Relaxed structures from a DFT study of SiCl2SiCl3 adsorbed on Ni/Si-terminated NiSi(111) precovered with 2.6 Si per nm²

They can include metastable forms and reference structures, such as a clean host or a free molecule. Learned potentials proposed many of the starting structures, and made any amorphous part.

A slab (Cl5Ni42Si53), relaxed in rev-vdW-DF2 with the first 51 atoms held:
100
Lattice="12.2077 0 0 -3.6401 9.4845 0 0 0 27.5" pbc="T T F"
Si 10.925 0.632 6
Si 5.643 3.794 6
Si 0.36 6.955 6
Ni 10.224 2.833 6.214
Ni 4.942 5.995 6.214
Ni -0.341 9.156 6.214
Si 5.426 0.475 6.349
Si 0.144 3.637 6.349
Si 7.069 6.798 6.349
Si 1.746 1.488 6.425
Si 8.671 4.65 6.425
Si 3.389 7.811 6.425
Ni 3.874 2.291 6.56
Ni -1.409 5.453 6.56
Ni 5.516 8.614 6.56
Si 8.455 1.331 6.774
Si 3.172 4.492 6.774
Si -2.11 7.654 6.774
Ni 6.365 2.25 7.511
Ni 1.083 5.412 7.511
Ni 8.008 8.573 7.511
Ni -0.119 1.743 7.78
Ni 6.806 4.905 7.78
Ni 1.523 8.066 7.78
Si 9.998 2.662 8.517
Si 4.716 5.824 8.517
Si -0.567 8.985 8.517
Ni 2.372 1.702 8.731
Ni 9.297 4.863 8.731
Ni 4.015 8.025 8.731
Si 6.102 0.357 8.942
Si 4.499 2.505 8.866
Si 0.82 3.518 8.942
Si -0.783 5.667 8.866
Si 7.745 6.68 8.942
Si 6.142 8.828 8.866
Ni 8.229 1.16 9.077
Ni 2.947 4.321 9.077
Ni -2.336 7.483 9.077
Si 0.603 0.2 9.291
Si 7.528 3.361 9.291
Si 2.246 6.522 9.291
Ni 10.721 1.119 10.028
Ni 5.438 4.28 10.028
Ni 0.156 7.441 10.028
Ni 4.236 0.612 10.296
Ni -1.046 3.773 10.296
Ni 5.879 6.934 10.296
Si 2.147 1.531 11.033
Si 9.072 4.692 11.033
Si 3.789 7.854 11.033
Ni 6.737 0.57 11.236
Ni 1.465 3.721 11.204
Ni 8.37 6.891 11.231
Si 8.87 1.356 11.432
Si 3.59 4.519 11.44
Si -0.099 5.535 11.448
Si -1.712 7.65 11.401
Si 6.831 8.71 11.442
Si 5.166 2.374 11.473
Ni 0.389 0.037 11.63
Ni 7.303 3.182 11.607
Ni 2.026 6.34 11.605
Si -0.318 2.237 11.785
Si 6.609 5.392 11.8
Si 1.357 8.553 11.788
Ni -0.742 9.417 12.447
Ni 9.781 3.153 12.554
Ni 4.496 6.318 12.559
Ni -1.968 5.732 12.821
Ni 4.97 8.884 12.811
Ni 3.307 2.562 12.891
Si 1.224 3.553 13.485
Si 6.546 0.348 13.569
Si 8.187 6.66 13.561
Ni 5.711 2.466 13.742
Ni 0.419 5.657 13.738
Ni 7.372 8.799 13.723
Si 9.601 1.194 14.029
Ni -0.429 1.834 13.988
Si 7.875 2.929 13.994
Si 4.308 4.372 14.036
Ni 6.482 4.985 14.002
Si 2.588 6.106 14.008
Si -0.976 7.543 14.004
Ni 1.199 8.14 13.989
Si -2.665 9.262 14.004
Si 4.146 0.833 14.32
Si 5.836 7.199 14.341
Si -1.106 4.036 14.354
Si 1.972 1.751 14.852
Si 8.929 4.854 14.926
Si 3.667 8.027 14.917
Si 1.991 2.46 17.094
Cl 0.691 4.001 17.574
Cl 11.685 0.007 17.738
Cl 3.905 3.015 17.654
Cl -0.978 8.514 17.891
Si 1.366 0.566 18.343
Cl 1.369 0.889 20.365

A slab (Cl5Ni42Si53), relaxed in rev-vdW-DF2 with the first 51 atoms held:
100
Lattice="12.2077 0 0 -3.6401 9.4845 0 0 0 27.5" pbc="T T F"
Si 10.925 0.632 6
Si 5.643 3.794 6
Si 0.36 6.955 6
Ni 10.224 2.833 6.214
Ni 4.942 5.995 6.214
Ni -0.341 9.156 6.214
Si 5.426 0.475 6.349
Si 0.144 3.637 6.349
Si 7.069 6.798 6.349
Si 1.746 1.488 6.425
Si 8.671 4.65 6.425
Si 3.389 7.811 6.425
Ni 3.874 2.291 6.56
Ni -1.409 5.453 6.56
Ni 5.516 8.614 6.56
Si 8.455 1.331 6.774
Si 3.172 4.492 6.774
Si -2.11 7.654 6.774
Ni 6.365 2.25 7.511
Ni 1.083 5.412 7.511
Ni 8.008 8.573 7.511
Ni -0.119 1.743 7.78
Ni 6.806 4.905 7.78
Ni 1.523 8.066 7.78
Si 9.998 2.662 8.517
Si 4.716 5.824 8.517
Si -0.567 8.985 8.517
Ni 2.372 1.702 8.731
Ni 9.297 4.863 8.731
Ni 4.015 8.025 8.731
Si 6.102 0.357 8.942
Si 4.499 2.505 8.866
Si 0.82 3.518 8.942
Si -0.783 5.667 8.866
Si 7.745 6.68 8.942
Si 6.142 8.828 8.866
Ni 8.229 1.16 9.077
Ni 2.947 4.321 9.077
Ni -2.336 7.483 9.077
Si 0.603 0.2 9.291
Si 7.528 3.361 9.291
Si 2.246 6.522 9.291
Ni 10.721 1.119 10.028
Ni 5.438 4.28 10.028
Ni 0.156 7.441 10.028
Ni 4.236 0.612 10.296
Ni -1.046 3.773 10.296
Ni 5.879 6.934 10.296
Si 2.147 1.531 11.033
Si 9.072 4.692 11.033
Si 3.789 7.854 11.033
Ni 6.737 0.571 11.236
Ni 1.466 3.721 11.203
Ni 8.37 6.891 11.231
Si 8.87 1.356 11.432
Si 3.59 4.519 11.44
Si -0.099 5.535 11.448
Si -1.712 7.651 11.401
Si 6.831 8.71 11.442
Si 5.166 2.374 11.473
Ni 0.389 0.037 11.631
Ni 7.303 3.182 11.607
Ni 2.026 6.34 11.605
Si -0.318 2.237 11.785
Si 6.609 5.392 11.8
Si 1.357 8.553 11.788
Ni -0.742 9.417 12.447
Ni 9.781 3.153 12.554
Ni 4.496 6.319 12.559
Ni -1.968 5.732 12.821
Ni 4.971 8.884 12.811
Ni 3.307 2.563 12.891
Si 1.224 3.554 13.484
Si 6.546 0.348 13.569
Si 8.187 6.66 13.561
Ni 5.711 2.466 13.742
Ni 0.42 5.657 13.738
Ni 7.373 8.799 13.723
Si 9.602 1.194 14.029
Ni -0.428 1.835 13.988
Si 7.876 2.929 13.994
Si 4.308 4.372 14.035
Ni 6.483 4.985 14.002
Si 2.588 6.106 14.008
Si -0.975 7.544 14.004
Ni 1.2 8.141 13.989
Si -2.665 9.262 14.005
Si 4.146 0.834 14.319
Si 5.836 7.199 14.341
Si -1.106 4.037 14.354
Si 1.973 1.752 14.85
Si 8.929 4.855 14.926
Si 3.668 8.027 14.917
Si 1.999 2.468 17.09
Cl 3.912 3.039 17.64
Cl 0.691 4.002 17.572
Cl 8.074 9.482 17.748
Cl -0.939 8.532 17.889
Si 1.393 0.572 18.345
Cl 1.404 0.9 20.367

A slab (Cl5Ni42Si53), relaxed in rev-vdW-DF2 with the first 51 atoms held:
100
Lattice="12.2077 0 0 -3.6401 9.4845 0 0 0 27.5" pbc="T T F"
Si 10.925 0.632 6
Si 5.643 3.794 6
Si 0.36 6.955 6
Ni 10.224 2.833 6.214
Ni 4.942 5.995 6.214
Ni -0.341 9.156 6.214
Si 5.426 0.475 6.349
Si 0.144 3.637 6.349
Si 7.069 6.798 6.349
Si 1.746 1.488 6.425
Si 8.671 4.65 6.425
Si 3.389 7.811 6.425
Ni 3.874 2.291 6.56
Ni -1.409 5.453 6.56
Ni 5.516 8.614 6.56
Si 8.455 1.331 6.774
Si 3.172 4.492 6.774
Si -2.11 7.654 6.774
Ni 6.365 2.25 7.511
Ni 1.083 5.412 7.511
Ni 8.008 8.573 7.511
Ni -0.119 1.743 7.78
Ni 6.806 4.905 7.78
Ni 1.523 8.066 7.78
Si 9.998 2.662 8.517
Si 4.716 5.824 8.517
Si -0.567 8.985 8.517
Ni 2.372 1.702 8.731
Ni 9.297 4.863 8.731
Ni 4.015 8.025 8.731
Si 6.102 0.357 8.942
Si 4.499 2.505 8.866
Si 0.82 3.518 8.942
Si -0.783 5.667 8.866
Si 7.745 6.68 8.942
Si 6.142 8.828 8.866
Ni 8.229 1.16 9.077
Ni 2.947 4.321 9.077
Ni -2.336 7.483 9.077
Si 0.603 0.2 9.291
Si 7.528 3.361 9.291
Si 2.246 6.522 9.291
Ni 10.721 1.119 10.028
Ni 5.438 4.28 10.028
Ni 0.156 7.441 10.028
Ni 4.236 0.612 10.296
Ni -1.046 3.773 10.296
Ni 5.879 6.934 10.296
Si 2.147 1.531 11.033
Si 9.072 4.692 11.033
Si 3.789 7.854 11.033
Ni 6.728 0.569 11.231
Ni 1.454 3.732 11.236
Ni 8.39 6.882 11.203
Si 8.853 1.328 11.401
Si 5.189 2.387 11.442
Si 3.587 4.518 11.432
Si -1.693 7.681 11.439
Si 6.826 8.697 11.448
Si -0.117 5.536 11.473
Ni 0.384 0.017 11.605
Ni 7.314 3.199 11.631
Ni 2.02 6.343 11.607
Si -0.286 2.23 11.788
Si 6.607 5.398 11.785
Si 1.327 8.553 11.8
Ni 9.824 3.094 12.448
Ni 4.498 6.314 12.554
Ni -0.786 9.48 12.559
Ni 3.328 2.561 12.811
Ni 4.957 8.893 12.821
Ni -1.976 5.725 12.891
Si 8.149 6.716 13.484
Si 6.544 0.337 13.56
Si 1.263 3.51 13.569
Ni 5.73 2.476 13.723
Ni 0.429 5.628 13.742
Ni 7.345 8.819 13.738
Si 9.59 1.221 14.005
Ni -0.443 1.818 13.989
Si 7.9 2.939 14.006
Si 4.319 4.355 14.029
Ni 6.496 4.996 13.988
Si 2.593 6.09 13.994
Si -0.975 7.534 14.035
Ni 1.2 8.147 14.002
Si -2.695 9.268 14.008
Si 4.194 0.876 14.341
Si -1.137 3.996 14.32
Si 5.819 7.198 14.354
Si 2.025 1.704 14.918
Si 8.897 4.913 14.851
Si 3.647 8.016 14.926
Si 8.922 5.631 17.09
Cl -1.379 6.233 17.63
Cl 7.593 7.144 17.577
Cl 6.481 3.112 17.743
Cl 9.692 2.227 17.909
Si 8.352 3.728 18.349
Cl 8.343 4.065 20.37
